Relaxed crystal structures

MgCoO2 (P3m1), relaxed in r2SCAN:
{"group": "P3m1", "cell": {"a": 3.454, "c": 4.277}, "sites": [["Mg", "1b", "1/3", "2/3", 0], ["Co", "1c", "2/3", "1/3", 0.506], ["O", "1c", "2/3", "1/3", 0.9868], ["O", "1b", "1/3", "2/3", 0.4846]]}

Mg2GeO4 (I-42d), relaxed in r2SCAN:
{"group": "I-42d", "cell": {"a": 7.096, "c": 6.724}, "sites": [["Mg", "8d", 0.1538, 0.25, 0.125], ["Ge", "4b", 0, 0, 0.5], ["O", "16e", 0.2925, 0.4908, 0.1428]]}
